Relaxed structures: Pmn21 WTe2(001) on P63mc GaN(10-10)

3 cells of WTe2(001) on 4 of GaN(10-10), with [010] along [1-210]; the film is strained by +1.4% and −1.2% in the plane and +0.5% along its normal. The learned potential PET-MAD placed the film on the substrate, for up to three pairs of terminations. DFT then relaxed up to 6 Å on each side of the interface, with the rest of the substrate held and the rest of the film rigid, and the same atoms of each slab alone.

The interface (56 Ga, 56 N, 24 Te and 12 W atoms), relaxed in r2SCAN+rVV10:
148
Lattice="6.3647 0 0 0 10.3655 0 0 0 44.8" pbc="T T F"
N 0.001 3.224 6.732
N 3.183 3.224 6.732
N 0.001 8.407 6.732
N 3.183 8.407 6.732
Ga 3.181 5.015 6.995
Ga 6.364 5.015 6.995
Ga 3.181 10.198 6.995
Ga 6.364 10.198 6.995
Ga 1.593 2.605 7.536
Ga 4.775 2.605 7.536
Ga 1.593 7.788 7.536
Ga 4.775 7.788 7.536
N 1.591 0.658 7.61
N 4.773 0.658 7.61
N 1.591 5.841 7.61
N 4.773 5.841 7.61
N 1.592 3.223 9.457
N 4.774 3.223 9.457
Ga 1.59 5.163 9.51
Ga 4.773 5.163 9.51
N 1.592 8.406 9.457
N 4.774 8.406 9.457
Ga 1.59 10.346 9.51
Ga 4.773 10.346 9.51
N 3.181 0.646 10.374
N 6.363 0.646 10.374
Ga 0.001 2.606 10.364
Ga 3.184 2.606 10.364
N 3.181 5.829 10.374
N 6.363 5.829 10.374
Ga 0.001 7.788 10.364
Ga 3.184 7.788 10.364
Ga 0 0 12.213
Ga 3.182 0 12.213
N 0 3.23 12.213
N 3.182 3.23 12.213
Ga 0 5.183 12.213
Ga 3.182 5.183 12.213
N 0 8.413 12.213
N 3.182 8.413 12.213
N 1.591 0.639 13.132
N 4.774 0.639 13.132
Ga 1.591 2.591 13.132
Ga 4.774 2.591 13.132
N 1.591 5.822 13.132
N 4.774 5.822 13.132
Ga 1.591 7.774 13.132
Ga 4.774 7.774 13.132
Ga 1.591 0 14.969
Ga 4.774 0 14.969
N 1.591 3.23 14.969
N 4.774 3.23 14.969
Ga 1.591 5.183 14.969
Ga 4.774 5.183 14.969
N 1.591 8.413 14.969
N 4.774 8.413 14.969
N 0 0.639 15.887
N 3.182 0.639 15.887
Ga 0 2.591 15.887
Ga 3.182 2.591 15.887
N 0 5.822 15.887
N 3.182 5.822 15.887
Ga 0 7.774 15.887
Ga 3.182 7.774 15.887
Ga 0 0 17.725
Ga 3.182 0 17.725
N 0 3.23 17.725
N 3.182 3.23 17.725
Ga 0 5.183 17.725
Ga 3.182 5.183 17.725
N 0 8.413 17.725
N 3.182 8.413 17.725
N 1.591 0.639 18.643
N 4.774 0.639 18.643
Ga 1.591 2.591 18.643
Ga 4.774 2.591 18.643
N 1.591 5.822 18.643
N 4.774 5.822 18.643
Ga 1.591 7.774 18.643
Ga 4.774 7.774 18.643
Ga 1.584 0.012 20.491
Ga 4.771 0.01 20.487
N 1.588 3.236 20.487
N 4.77 3.237 20.485
Ga 1.583 5.194 20.489
Ga 4.772 5.194 20.488
N 1.586 8.419 20.485
N 4.775 8.418 20.483
N 3.179 0.638 21.385
N 6.357 0.635 21.395
Ga 3.181 2.576 21.361
Ga 6.36 2.575 21.36
N 3.178 5.818 21.383
N 6.359 5.816 21.398
Ga 3.181 7.759 21.355
Ga 6.364 7.756 21.366
N 3.191 8.44 23.228
Ga 3.179 0.022 23.291
Ga 6.343 0.018 23.313
N 0.001 3.261 23.253
N 3.178 3.26 23.26
Ga 3.169 5.212 23.285
Ga 6.354 5.212 23.322
N 6.358 8.439 23.262
Ga 1.585 2.438 23.897
Ga 4.777 2.463 23.929
Ga 4.772 7.629 23.914
Ga 1.597 7.671 23.937
N 1.578 0.624 24.093
N 4.756 0.652 24.118
N 4.752 5.82 24.118
N 1.584 5.855 24.092
Te 2.7 8.55 26.823
Te 2.737 1.687 26.879
Te 2.739 5.057 26.855
Te 5.854 6.835 27.438
Te 5.859 10.277 27.442
Te 5.835 3.365 27.452
W 3.347 6.809 28.795
W 3.351 10.286 28.802
W 3.359 3.381 28.875
W 1.078 1.646 29.022
W 1.085 5.093 29.01
W 1.086 8.552 29.012
Te 4.949 1.626 30.391
Te 4.953 5.117 30.383
Te 4.945 8.55 30.357
Te 1.679 3.373 31.012
Te 1.724 6.825 30.982
Te 1.723 10.278 30.985
Te 4.354 3.374 34.047
Te 4.354 6.829 34.047
Te 4.354 10.284 34.047
Te 1.191 1.64 34.667
Te 1.191 5.095 34.667
Te 1.191 8.55 34.667
W 3.703 1.647 36.022
W 3.703 5.102 36.022
W 3.703 8.557 36.022
W 5.971 3.374 36.227
W 5.971 6.83 36.227
W 5.971 10.285 36.227
Te 2.113 3.379 37.598
Te 2.113 6.834 37.598
Te 2.113 10.289 37.598
Te 5.313 1.647 38.202
Te 5.313 5.102 38.202
Te 5.313 8.557 38.202

The strained slab of Pmn21 WTe2(001) alone (24 Te and 12 W atoms), relaxed in r2SCAN+rVV10:
36
Lattice="6.3647 0 0 0 10.3655 0 0 0 25.6" pbc="T T F"
Te 2.517 1.64 7.131
Te 2.518 5.095 7.132
Te 2.518 8.551 7.132
Te 5.652 3.367 7.742
Te 5.652 6.823 7.743
Te 5.651 10.279 7.741
W 3.152 3.366 9.101
W 3.151 6.824 9.101
W 3.152 10.28 9.101
W 0.885 1.638 9.307
W 0.886 5.093 9.307
W 0.885 8.552 9.307
Te 4.749 1.639 10.659
Te 4.748 5.094 10.658
Te 4.749 8.55 10.658
Te 1.516 3.366 11.281
Te 1.515 6.822 11.28
Te 1.518 10.277 11.282
Te 4.174 3.37 14.302
Te 4.174 6.825 14.302
Te 4.174 10.28 14.302
Te 1.011 1.636 14.922
Te 1.011 5.091 14.922
Te 1.011 8.546 14.922
W 3.523 1.643 16.278
W 3.523 5.098 16.278
W 3.523 8.553 16.278
W 5.791 3.37 16.483
W 5.791 6.825 16.483
W 5.791 10.281 16.483
Te 1.933 3.375 17.854
Te 1.933 6.83 17.854
Te 1.933 10.285 17.854
Te 5.133 1.643 18.458
Te 5.133 5.098 18.458
Te 5.133 8.553 18.458
